Relaxed structures from a DFT study of Ge on Sb's site at the intrinsic stacking fault on (111) in GaSb (F-43m)

They can include metastable forms and reference structures, such as a clean host or a free molecule. Learned potentials proposed many of the starting structures, and made any amorphous part.

A guest at one site (Ga96GeSb95, charge -1), relaxed in r2SCAN:
192
Lattice="13.009 -7.5107 0 0 15.0215 0 0 0 28.3559" pbc="T T T"
Sb 6.507 -3.757 2.644
Sb 10.841 -3.756 2.643
Sb 0 0 2.643
Sb 4.336 -0.001 2.643
Sb 8.673 0 2.642
Sb 2.168 3.755 2.644
Sb 6.503 3.754 2.644
Sb 10.841 3.755 2.643
Sb 0 7.513 2.644
Sb 4.337 7.51 2.642
Sb 8.673 7.51 2.643
Sb 2.168 11.266 2.643
Ga 8.676 -5.009 3.538
Ga 2.168 -1.252 3.535
Ga 6.505 -1.252 3.531
Ga 10.842 -1.252 3.531
Ga 0.001 2.503 3.535
Ga 4.335 2.502 3.537
Ga 8.673 2.504 3.531
Ga 2.169 6.259 3.531
Ga 6.505 6.258 3.531
Ga 10.842 6.259 3.535
Ga 0.001 10.017 3.537
Ga 4.337 10.014 3.531
Sb 8.68 -5.012 6.192
Sb 2.166 -1.251 6.188
Sb 6.504 -1.253 6.185
Sb 10.842 -1.252 6.185
Sb 0 2.5 6.188
Sb 4.33 2.499 6.192
Sb 8.672 2.504 6.185
Sb 2.167 6.259 6.185
Sb 6.505 6.258 6.185
Sb 10.844 6.26 6.188
Sb 0 10.022 6.192
Sb 4.337 10.015 6.185
Ga 10.848 -6.263 7.095
Ga 4.335 -2.502 7.075
Ga 8.674 -2.505 7.073
Ga 2.163 1.248 7.095
Ga 6.504 1.252 7.073
Ga 10.842 1.253 7.073
Ga 0.001 5.004 7.075
Ga 4.337 5.006 7.073
Ga 8.676 5.008 7.075
Ga 2.168 8.763 7.073
Ga 6.506 8.763 7.073
Ga 0.001 12.525 7.095
Sb 10.873 -6.278 9.744
Sb 4.331 -2.501 9.725
Sb 8.677 -2.506 9.724
Sb 2.136 1.233 9.744
Sb 6.5 1.249 9.724
Sb 10.841 1.256 9.724
Sb 0 5.001 9.725
Sb 4.332 5.005 9.724
Sb 8.678 5.009 9.725
Sb 2.168 8.767 9.724
Sb 6.509 8.76 9.724
Sb 0 12.555 9.744
Ga 6.503 -3.754 10.605
Ga 10.842 -3.769 10.616
Ga 4.325 0.006 10.616
Ga 8.673 0 10.608
Ga 2.169 3.742 10.616
Ga 6.507 3.757 10.605
Ga 10.853 3.762 10.616
Ga 0 7.508 10.605
Ga 4.337 7.511 10.608
Ga 8.685 7.517 10.616
Ga 2.157 11.273 10.616
Ga 0 0 10.804
Sb 6.506 -3.757 13.275
Sb 10.85 -3.798 13.283
Ge 0 0 13.278
Sb 4.295 0.012 13.283
Sb 8.673 -0.001 13.278
Sb 2.158 3.713 13.283
Sb 6.502 3.753 13.275
Sb 10.872 3.784 13.283
Sb 0 7.512 13.275
Sb 4.336 7.51 13.278
Sb 8.713 7.523 13.283
Sb 2.136 11.294 13.283
Ga 13.008 -2.512 14.142
Ga 2.009 1.159 14.1
Ga 8.677 5.01 14.142
Ga 13.008 5.189 14.099
Ga 10.998 8.67 14.1
Ga 4.329 12.52 14.142
Ga 8.689 -2.518 14.153
Ga 6.483 1.241 14.153
Ga 10.842 1.273 14.153
Ga 4.318 4.993 14.153
Ga 2.165 8.783 14.153
Ga 6.523 8.753 14.153
Sb 10.856 -6.267 16.793
Sb 4.336 -2.503 16.819
Sb 8.678 -2.507 16.827
Sb 2.155 1.244 16.793
Sb 6.501 1.25 16.827
Sb 10.843 1.257 16.827
Sb 0.001 5.005 16.819
Sb 4.333 5.004 16.827
Sb 8.675 5.008 16.82
Sb 2.169 8.768 16.827
Sb 6.511 8.761 16.827
Sb 0.001 12.535 16.792
Ga 6.504 -3.753 17.708
Ga 10.847 -3.773 17.702
Ga 0.002 0.001 17.722
Ga 4.32 0.005 17.701
Ga 8.674 0 17.709
Ga 2.165 3.738 17.701
Ga 6.508 3.757 17.708
Ga 10.856 3.769 17.701
Ga 0.002 7.509 17.708
Ga 4.338 7.511 17.709
Ga 8.692 7.516 17.702
Ga 2.156 11.28 17.702
Sb 6.505 -3.756 20.366
Sb 10.843 -3.759 20.361
Sb 0 0 20.376
Sb 4.333 0 20.361
Sb 8.673 0 20.366
Sb 2.167 3.752 20.361
Sb 6.505 3.755 20.366
Sb 10.843 3.758 20.361
Sb 0 7.511 20.366
Sb 4.337 7.51 20.366
Sb 8.677 7.51 20.361
Sb 2.167 11.269 20.361
Ga 8.675 -5.008 21.249
Ga 6.502 -1.25 21.248
Ga 10.842 -1.255 21.248
Ga 4.335 2.502 21.249
Ga 8.676 2.505 21.248
Ga 2.169 6.256 21.248
Ga 6.508 6.26 21.248
Ga 0.001 10.016 21.249
Ga 4.334 10.016 21.248
Ga 2.168 -1.251 21.256
Ga 0.001 2.502 21.256
Ga 10.843 6.259 21.256
Sb 8.673 -5.008 23.909
Sb 2.17 -1.253 23.914
Sb 6.504 -1.252 23.908
Sb 10.841 -1.253 23.908
Sb 0 2.505 23.913
Sb 4.336 2.503 23.909
Sb 8.673 2.504 23.908
Sb 2.168 6.258 23.908
Sb 6.505 6.259 23.908
Sb 10.84 6.258 23.913
Sb 0 10.014 23.909
Sb 4.336 10.015 23.908
Ga 10.841 -6.259 24.798
Ga 4.338 -2.504 24.8
Ga 8.673 -2.504 24.796
Ga 2.169 1.252 24.799
Ga 6.505 1.252 24.796
Ga 10.842 1.251 24.796
Ga 0.001 5.008 24.8
Ga 4.337 5.007 24.796
Ga 8.673 5.006 24.8
Ga 2.169 8.762 24.796
Ga 6.505 8.763 24.796
Ga 0.001 12.518 24.798
Sb 10.841 -6.259 27.455
Sb 4.338 -2.505 27.457
Sb 8.673 -2.504 27.453
Sb 2.169 1.251 27.455
Sb 6.505 1.251 27.453
Sb 10.841 1.251 27.453
Sb 0 5.008 27.457
Sb 4.336 5.007 27.454
Sb 8.672 5.006 27.457
Sb 2.168 8.762 27.453
Sb 6.505 8.762 27.453
Sb 0 12.517 27.455
Ga 6.507 -3.756 28.345
Ga 10.841 -3.755 28.344
Ga 0.001 0 28.344
Ga 4.337 0 28.344
Ga 8.673 0 28.342
Ga 2.169 3.755 28.344
Ga 6.504 3.754 28.345
Ga 10.841 3.755 28.344
Ga 0.001 7.512 28.345
Ga 4.337 7.51 28.342
Ga 8.673 7.511 28.344
Ga 2.169 11.266 28.344

A guest at one site (Ga96GeSb95, charge -1), relaxed in r2SCAN:
192
Lattice="13.009 -7.5107 0 0 15.0215 0 0 0 28.3559" pbc="T T T"
Sb 6.506 -3.754 2.638
Sb 10.842 -3.754 2.636
Sb 0.001 0.001 2.638
Sb 4.338 0.001 2.638
Sb 8.674 0.001 2.639
Sb 2.17 3.757 2.638
Sb 6.506 3.757 2.638
Sb 10.842 3.756 2.64
Sb 0.002 7.512 2.639
Sb 4.338 7.512 2.639
Sb 8.674 7.512 2.639
Sb 2.17 11.267 2.637
Ga 8.675 -5.006 3.527
Ga 2.17 -1.251 3.526
Ga 6.506 -1.25 3.527
Ga 10.843 -1.251 3.527
Ga 0.001 2.505 3.526
Ga 4.338 2.505 3.526
Ga 8.674 2.505 3.528
Ga 2.17 6.26 3.528
Ga 6.506 6.26 3.528
Ga 10.843 6.26 3.528
Ga 0.002 10.016 3.528
Ga 4.338 10.016 3.527
Sb 8.675 -5.008 6.183
Sb 2.169 -1.252 6.182
Sb 6.505 -1.252 6.183
Sb 10.843 -1.253 6.184
Sb 0.001 2.503 6.181
Sb 4.336 2.503 6.182
Sb 8.672 2.502 6.185
Sb 2.169 6.258 6.183
Sb 6.504 6.258 6.184
Sb 10.842 6.259 6.184
Sb 0.001 10.015 6.184
Sb 4.337 10.016 6.184
Ga 10.844 -6.259 7.075
Ga 4.337 -2.502 7.074
Ga 8.674 -2.504 7.071
Ga 2.169 1.251 7.072
Ga 6.503 1.251 7.075
Ga 10.842 1.252 7.072
Ga 0.002 5.006 7.074
Ga 4.336 5.005 7.075
Ga 8.674 5.007 7.072
Ga 2.17 8.762 7.072
Ga 6.506 8.763 7.071
Ga 0.002 12.519 7.075
Sb 10.846 -6.263 9.727
Sb 4.334 -2.501 9.727
Sb 8.672 -2.506 9.723
Sb 2.168 1.25 9.723
Sb 6.498 1.248 9.728
Sb 10.84 1.249 9.724
Sb 0.003 5.001 9.727
Sb 4.331 5 9.728
Sb 8.672 5.005 9.725
Sb 2.168 8.76 9.724
Sb 6.504 8.76 9.724
Sb 0.001 12.521 9.728
Ga 10.841 -3.757 10.617
Ga 0.007 0.002 10.635
Ga 4.33 0.001 10.636
Ga 8.67 -0.001 10.615
Ga 2.167 3.746 10.636
Ga 6.504 3.753 10.619
Ga 10.843 3.754 10.616
Ga 0 7.506 10.615
Ga 4.336 7.506 10.615
Ga 8.674 7.51 10.616
Ga 2.168 11.264 10.618
Ga 6.502 11.266 10.615
Sb 10.844 -3.761 13.283
Sb 0.028 0.014 13.3
Sb 4.302 0.015 13.301
Sb 8.666 -0.001 13.282
Sb 13.007 -0.007 13.282
Sb 2.166 3.716 13.301
Sb 6.497 3.749 13.285
Sb 10.842 3.755 13.283
Sb 4.333 7.504 13.282
Sb 8.675 7.509 13.283
Sb 2.166 11.27 13.284
Sb 6.499 11.265 13.282
Ga 4.334 -2.493 14.179
Ga 8.673 -2.509 14.168
Ga 6.489 1.24 14.179
Ga 10.838 1.248 14.17
Ga 0.009 4.997 14.178
Ga 4.321 4.998 14.179
Ga 8.666 5.002 14.17
Ga 13.006 5.017 14.18
Ga 2.165 8.763 14.169
Ga 6.502 8.759 14.17
Ga 10.85 8.753 14.179
Ga 2.163 1.248 14.36
Sb 10.881 -6.272 16.845
Sb 4.325 -2.462 16.845
Sb 8.671 -2.503 16.837
Sb 6.463 1.239 16.845
Ge 2.167 1.251 16.835
Sb 10.84 1.251 16.839
Sb 0.031 4.978 16.844
Sb 4.305 4.978 16.845
Sb 8.674 5.007 16.839
Sb 2.169 8.76 16.837
Sb 6.505 8.762 16.838
Sb 0.009 12.559 16.846
Ga 10.849 -3.759 17.701
Ga 6.487 -3.742 17.708
Ga 8.652 0.009 17.71
Ga 0.159 0.092 17.656
Ga 4.177 0.092 17.655
Ga 2.168 3.572 17.655
Ga 6.498 3.752 17.703
Ga 10.859 3.767 17.711
Ga 0.003 7.489 17.71
Ga 4.336 7.489 17.71
Ga 8.693 7.52 17.71
Ga 2.168 11.273 17.702
Sb 0.008 0.006 20.33
Sb 4.326 0.007 20.329
Sb 2.168 3.745 20.329
Sb 6.503 -3.751 20.365
Sb 10.849 -3.759 20.362
Sb 8.669 0.001 20.367
Sb 6.496 3.751 20.365
Sb 10.841 3.758 20.368
Sb 0.002 7.509 20.367
Sb 4.335 7.509 20.367
Sb 8.676 7.511 20.367
Sb 2.168 11.276 20.364
Ga 8.676 -5.003 21.243
Ga 10.84 -1.255 21.243
Ga 2.168 -1.234 21.244
Ga 6.486 -1.24 21.234
Ga 0.015 2.497 21.244
Ga 4.321 2.496 21.245
Ga 8.67 2.507 21.245
Ga 2.169 6.239 21.235
Ga 6.506 6.256 21.244
Ga 10.859 6.27 21.235
Ga 0.004 10.016 21.245
Ga 4.333 10.017 21.244
Sb 8.674 -5.005 23.904
Sb 10.842 -1.25 23.904
Sb 2.168 -1.249 23.904
Sb 6.501 -1.248 23.897
Sb 0.001 2.505 23.904
Sb 4.336 2.505 23.905
Sb 8.673 2.505 23.906
Sb 2.169 6.257 23.898
Sb 6.506 6.26 23.905
Sb 10.845 6.263 23.899
Sb 0.001 10.016 23.905
Sb 4.337 10.016 23.904
Ga 10.843 -6.256 24.79
Ga 4.336 -2.5 24.79
Ga 8.67 -2.499 24.786
Ga 2.168 1.254 24.793
Ga 6.503 1.254 24.79
Ga 10.842 1.254 24.79
Ga 0.002 5.008 24.789
Ga 4.337 5.008 24.791
Ga 8.677 5.011 24.788
Ga 2.17 8.761 24.787
Ga 6.506 8.765 24.79
Ga 0.002 12.521 24.791
Sb 10.841 -6.257 27.449
Sb 4.338 -2.502 27.449
Sb 8.673 -2.501 27.446
Sb 6.506 1.253 27.449
Sb 10.842 1.253 27.45
Sb 0.001 5.01 27.448
Sb 4.338 5.009 27.45
Sb 8.675 5.009 27.448
Sb 2.17 8.763 27.447
Sb 6.506 8.765 27.449
Sb 0.001 12.519 27.45
Sb 2.169 1.254 27.451
Ga 6.506 -3.753 28.336
Ga 10.842 -3.752 28.334
Ga 0.001 0.002 28.337
Ga 4.338 0.002 28.337
Ga 8.674 0.002 28.337
Ga 2.17 3.758 28.337
Ga 6.507 3.758 28.336
Ga 10.843 3.757 28.338
Ga 0.002 7.513 28.337
Ga 4.339 7.513 28.337
Ga 8.674 7.513 28.337
Ga 2.17 11.267 28.335

A guest at one site (Ga96GeSb95, charge -1), relaxed in r2SCAN:
192
Lattice="13.009 -7.5107 0 0 15.0215 0 0 0 28.3559" pbc="T T T"
Ga 10.843 -3.757 -0.002
Ga 6.503 3.754 -0.002
Ga 2.168 11.269 -0.002
Sb 6.504 -3.754 2.646
Sb 0.003 0.002 2.649
Sb 4.333 0.002 2.649
Sb 8.672 -0.001 2.646
Sb 2.168 3.752 2.649
Sb 10.841 3.756 2.646
Sb 0.001 7.51 2.646
Sb 4.335 7.51 2.646
Sb 8.674 7.51 2.646
Sb 10.847 -3.759 2.653
Sb 6.498 3.752 2.653
Sb 2.168 11.274 2.653
Ga 8.673 -5.006 3.534
Ga 10.841 -1.252 3.534
Ga 6.502 -1.25 3.537
Ga 8.673 2.504 3.534
Ga 2.168 6.256 3.537
Ga 6.505 6.258 3.534
Ga 10.844 6.261 3.537
Ga 0.001 10.015 3.534
Ga 4.336 10.015 3.534
Ga 2.168 -1.245 3.556
Ga 0.006 2.5 3.556
Ga 4.33 2.5 3.556
Sb 8.675 -5.007 6.186
Sb 10.842 -1.254 6.186
Sb 2.168 -1.214 6.208
Sb 6.495 -1.246 6.189
Sb 0.033 2.485 6.208
Sb 4.304 2.485 6.208
Sb 8.67 2.503 6.186
Sb 2.168 6.248 6.189
Sb 6.503 6.257 6.186
Sb 10.85 6.264 6.189
Sb 0.001 10.017 6.186
Sb 4.335 10.017 6.186
Ga 10.852 -6.247 7.074
Ga 8.666 -2.499 7.063
Ga 13.005 -2.519 7.074
Ga 6.494 1.264 7.074
Ga 10.841 1.252 7.066
Ga 4.341 4.992 7.074
Ga 8.68 5.011 7.063
Ga 2.168 8.755 7.063
Ga 6.505 8.763 7.066
Ga 0.016 12.522 7.074
Ga 4.321 12.522 7.074
Ga 2.168 1.252 7.261
Sb 10.881 -6.272 9.724
Sb 4.327 -2.462 9.724
Sb 8.671 -2.503 9.716
Sb 6.464 1.239 9.724
Ge 2.168 1.252 9.719
Sb 10.841 1.251 9.719
Sb 0.032 4.979 9.724
Sb 4.305 4.979 9.724
Sb 8.674 5.008 9.716
Sb 2.168 8.761 9.716
Sb 6.504 8.763 9.719
Sb 0.008 12.559 9.724
Ga 0.158 0.091 10.534
Ga 4.179 0.092 10.535
Ga 2.169 3.574 10.535
Ga 10.849 -3.76 10.58
Ga 6.488 -3.742 10.59
Ga 8.653 0.008 10.59
Ga 6.498 3.751 10.58
Ga 10.858 3.768 10.59
Ga 0.003 7.49 10.59
Ga 4.334 7.49 10.59
Ga 8.692 7.519 10.59
Ga 2.169 11.275 10.58
Sb 0.014 0.008 13.23
Sb 4.321 0.008 13.231
Sb 2.168 3.738 13.231
Sb 6.5 -3.752 13.265
Sb 10.842 -3.756 13.259
Sb 8.667 0.002 13.265
Sb 6.503 3.754 13.259
Sb 10.845 3.758 13.265
Sb 0 7.505 13.265
Sb 4.335 7.505 13.265
Sb 8.677 7.513 13.265
Sb 2.168 11.268 13.259
Ga 10.858 -6.265 14.144
Ga 4.331 -2.486 14.144
Ga 6.486 1.246 14.144
Ga 0.013 4.994 14.144
Ga 4.322 4.994 14.144
Ga 0.003 12.536 14.144
Ga 8.674 -2.505 14.151
Ga 2.167 1.251 14.165
Ga 10.84 1.251 14.152
Ga 8.669 5.005 14.151
Ga 2.167 8.765 14.151
Ga 6.503 8.762 14.152
Sb 10.845 -6.26 16.821
Sb 4.336 -2.499 16.821
Sb 8.675 -2.504 16.825
Sb 2.169 1.252 16.835
Sb 6.502 1.251 16.821
Sb 10.842 1.252 16.826
Sb 0.004 5.005 16.821
Sb 4.334 5.005 16.821
Sb 8.673 5.007 16.825
Sb 2.169 8.764 16.825
Sb 6.505 8.763 16.826
Sb 0.002 12.522 16.821
Ga 6.504 -3.752 17.712
Ga 10.845 -3.756 17.712
Ga 0.002 0.001 17.72
Ga 4.337 0.001 17.72
Ga 8.671 0.002 17.712
Ga 2.17 3.755 17.72
Ga 6.503 3.755 17.712
Ga 10.844 3.758 17.712
Ga 0.002 7.509 17.712
Ga 4.337 7.509 17.712
Ga 8.677 7.512 17.712
Ga 2.17 11.27 17.712
Sb 6.504 -3.755 20.37
Sb 10.842 -3.756 20.369
Sb -0.001 -0.001 20.375
Sb 4.338 -0.001 20.375
Sb 8.672 0 20.37
Sb 2.168 3.757 20.375
Sb 6.504 3.755 20.369
Sb 10.841 3.756 20.37
Sb 0 7.51 20.37
Sb 4.336 7.51 20.37
Sb 8.673 7.511 20.37
Sb 2.168 11.267 20.369
Ga 8.673 -5.007 21.256
Ga 2.169 -1.252 21.259
Ga 6.506 -1.252 21.26
Ga 10.841 -1.252 21.256
Ga 0 2.504 21.259
Ga 4.337 2.504 21.259
Ga 8.673 2.504 21.256
Ga 2.169 6.26 21.26
Ga 6.505 6.259 21.256
Ga 10.84 6.259 21.26
Ga 0.001 10.015 21.256
Ga 4.337 10.015 21.256
Sb 8.673 -5.007 23.914
Sb 2.168 -1.252 23.916
Sb 6.506 -1.252 23.918
Sb 10.841 -1.252 23.914
Sb 0 2.504 23.916
Sb 4.337 2.504 23.916
Sb 8.672 2.504 23.914
Sb 2.168 6.26 23.918
Sb 6.504 6.259 23.914
Sb 10.84 6.258 23.918
Sb 0 10.015 23.914
Sb 4.336 10.015 23.914
Ga 10.841 -6.259 24.805
Ga 4.337 -2.504 24.805
Ga 8.675 -2.504 24.806
Ga 2.169 1.252 24.804
Ga 6.505 1.252 24.805
Ga 10.841 1.252 24.803
Ga 0 5.007 24.805
Ga 4.337 5.007 24.805
Ga 8.672 5.007 24.806
Ga 2.169 8.764 24.806
Ga 6.505 8.763 24.803
Ga 0 12.518 24.805
Sb 10.841 -6.259 27.46
Sb 4.336 -2.503 27.46
Sb 8.675 -2.505 27.461
Sb 2.168 1.252 27.459
Sb 6.504 1.252 27.46
Sb 10.841 1.252 27.458
Sb 0 5.007 27.46
Sb 4.336 5.006 27.46
Sb 8.67 5.006 27.461
Sb 2.168 8.765 27.461
Sb 6.504 8.762 27.458
Sb 0 12.518 27.46
Ga 6.505 -3.755 28.348
Ga 8.673 0 28.348
Ga 10.841 3.756 28.348
Ga 0.001 7.511 28.348
Ga 4.336 7.511 28.348
Ga 8.673 7.511 28.348
Ga 0.001 0 28.351
Ga 4.336 0.001 28.351
Ga 2.168 3.755 28.351

A guest at one site (Ga96GeSb95, charge -1), relaxed in r2SCAN:
192
Lattice="13.009 -7.5107 0 0 15.0215 0 0 0 28.3559" pbc="T T T"
Ga 0 0.001 0.179
Sb 6.503 -3.754 2.64
Sb 10.872 -3.783 2.647
Ge 0 0.001 2.638
Sb 4.296 -0.012 2.648
Sb 8.672 0.001 2.641
Sb 2.137 3.727 2.647
Sb 6.506 3.757 2.64
Sb 10.85 3.797 2.647
Sb 0 7.51 2.64
Sb 4.336 7.512 2.641
Sb 8.713 7.499 2.647
Sb 2.159 11.308 2.648
Ga 8.681 -5.01 3.501
Ga 10.843 -1.272 3.509
Ga 2.011 -1.159 3.452
Ga 6.485 -1.242 3.509
Ga 0.001 2.323 3.452
Ga 4.33 2.5 3.501
Ga 8.691 2.517 3.509
Ga 2.166 6.239 3.509
Ga 6.524 6.269 3.509
Ga 10.999 6.351 3.452
Ga 0.001 10.024 3.501
Ga 4.319 10.028 3.509
Sb 2.158 -1.245 6.129
Sb 0 2.493 6.13
Sb 10.85 6.265 6.129
Sb 8.68 -5.011 6.165
Sb 6.501 -1.251 6.168
Sb 10.842 -1.253 6.169
Sb 4.329 2.5 6.165
Sb 8.674 2.507 6.168
Sb 2.166 6.257 6.169
Sb 6.507 6.26 6.168
Sb 0 10.024 6.165
Sb 4.335 10.018 6.168
Ga 10.855 -6.266 7.045
Ga 4.318 -2.492 7.036
Ga 8.672 -2.506 7.047
Ga 2.154 1.245 7.045
Ga 6.502 1.256 7.046
Ga 10.845 1.254 7.046
Ga 0 4.987 7.036
Ga 4.338 5.004 7.046
Ga 8.691 5.019 7.036
Ga 2.165 8.765 7.046
Ga 6.508 8.766 7.046
Ga 0 12.536 7.045
Sb 10.841 -6.259 9.704
Sb 4.332 -2.501 9.698
Sb 8.672 -2.504 9.706
Sb 2.167 1.252 9.704
Sb 6.504 1.253 9.706
Sb 10.841 1.253 9.706
Sb 0 5.003 9.698
Sb 4.336 5.007 9.706
Sb 8.676 5.01 9.698
Sb 2.167 8.763 9.706
Sb 6.505 8.764 9.706
Sb 0 12.52 9.704
Ga 6.501 -3.752 10.591
Ga 10.842 -3.757 10.595
Ga 0 0.001 10.597
Ga 4.334 0.001 10.595
Ga 8.673 0.001 10.594
Ga 2.167 3.754 10.595
Ga 6.508 3.758 10.591
Ga 10.842 3.758 10.595
Ga 0 7.507 10.592
Ga 4.337 7.512 10.594
Ga 8.675 7.512 10.595
Ga 2.167 11.269 10.595
Sb 6.503 -3.754 13.267
Sb 10.84 -3.755 13.269
Sb -0.001 0 13.27
Sb 4.336 0 13.269
Sb 8.672 0 13.269
Sb 2.167 3.756 13.269
Sb 6.505 3.756 13.267
Sb 10.84 3.756 13.269
Sb -0.001 7.51 13.267
Sb 4.336 7.511 13.268
Sb 8.672 7.511 13.269
Sb 2.168 11.267 13.269
Ga 10.839 -6.259 14.165
Ga 4.335 -2.504 14.166
Ga 8.671 -2.504 14.164
Ga 2.167 1.252 14.165
Ga 6.503 1.252 14.164
Ga 10.84 1.252 14.164
Ga -0.001 5.007 14.166
Ga 4.336 5.007 14.164
Ga 8.671 5.007 14.166
Ga 2.166 8.762 14.164
Ga 6.503 8.763 14.164
Ga -0.001 12.518 14.165
Sb 10.841 -6.258 16.835
Sb 4.337 -2.503 16.837
Sb 8.673 -2.503 16.835
Sb 2.169 1.253 16.835
Sb 6.505 1.253 16.835
Sb 10.842 1.253 16.835
Sb 0.001 5.009 16.837
Sb 4.337 5.008 16.835
Sb 8.673 5.008 16.837
Sb 2.169 8.764 16.835
Sb 6.505 8.764 16.835
Sb 0.001 12.519 16.835
Ga 6.506 -3.754 17.729
Ga 10.842 -3.754 17.728
Ga 0.001 0.001 17.728
Ga 4.338 0.002 17.728
Ga 8.674 0.001 17.727
Ga 2.17 3.757 17.728
Ga 6.505 3.756 17.729
Ga 10.842 3.757 17.728
Ga 0.001 7.513 17.729
Ga 4.338 7.512 17.727
Ga 8.674 7.512 17.728
Ga 2.169 11.267 17.728
Sb 6.506 -3.756 20.383
Sb 10.841 -3.755 20.382
Sb 0 0.001 20.381
Sb 4.335 0.001 20.382
Sb 8.673 0.001 20.381
Sb 2.168 3.755 20.382
Sb 6.503 3.755 20.383
Sb 10.841 3.757 20.382
Sb 0 7.513 20.383
Sb 4.336 7.511 20.381
Sb 8.673 7.511 20.382
Sb 2.168 11.267 20.382
Ga 8.675 -5.007 21.275
Ga 2.168 -1.25 21.272
Ga 6.504 -1.251 21.269
Ga 10.841 -1.251 21.27
Ga 0 2.504 21.273
Ga 4.335 2.503 21.275
Ga 8.673 2.505 21.269
Ga 2.168 6.26 21.269
Ga 6.505 6.26 21.269
Ga 10.842 6.26 21.272
Ga 0 10.018 21.275
Ga 4.337 10.016 21.269
Sb 8.679 -5.01 23.93
Sb 6.503 -1.251 23.923
Sb 10.842 -1.252 23.923
Sb 2.165 -1.249 23.926
Sb 0 2.501 23.926
Sb 4.33 2.501 23.93
Sb 8.673 2.505 23.923
Sb 2.167 6.259 23.923
Sb 6.506 6.259 23.923
Sb 10.844 6.261 23.926
Sb 0 10.022 23.93
Sb 4.336 10.016 23.923
Ga 10.847 -6.261 24.833
Ga 4.334 -2.501 24.814
Ga 8.673 -2.503 24.811
Ga 2.163 1.249 24.833
Ga 6.504 1.254 24.811
Ga 10.842 1.253 24.811
Ga 0 5.005 24.814
Ga 4.337 5.007 24.811
Ga 8.676 5.01 24.814
Ga 2.168 8.763 24.811
Ga 6.505 8.764 24.811
Ga 0 12.526 24.833
Sb 10.873 -6.277 27.484
Sb 4.327 -2.498 27.466
Sb 8.674 -2.505 27.463
Sb 2.136 1.234 27.484
Sb 6.502 1.252 27.463
Sb 10.842 1.255 27.463
Sb 0 4.998 27.466
Sb 4.335 5.006 27.463
Sb 8.681 5.013 27.466
Sb 2.167 8.766 27.463
Sb 6.507 8.763 27.463
Sb 0 12.556 27.484
Ga 6.498 -3.75 28.341
Ga 8.673 0.001 28.343
Ga 6.511 3.76 28.341
Ga 0 7.504 28.341
Ga 4.337 7.512 28.343
Ga 10.836 -3.77 28.351
Ga 4.326 0.013 28.352
Ga 2.173 3.741 28.351
Ga 10.857 3.76 28.351
Ga 8.684 7.524 28.351
Ga 2.153 11.27 28.352
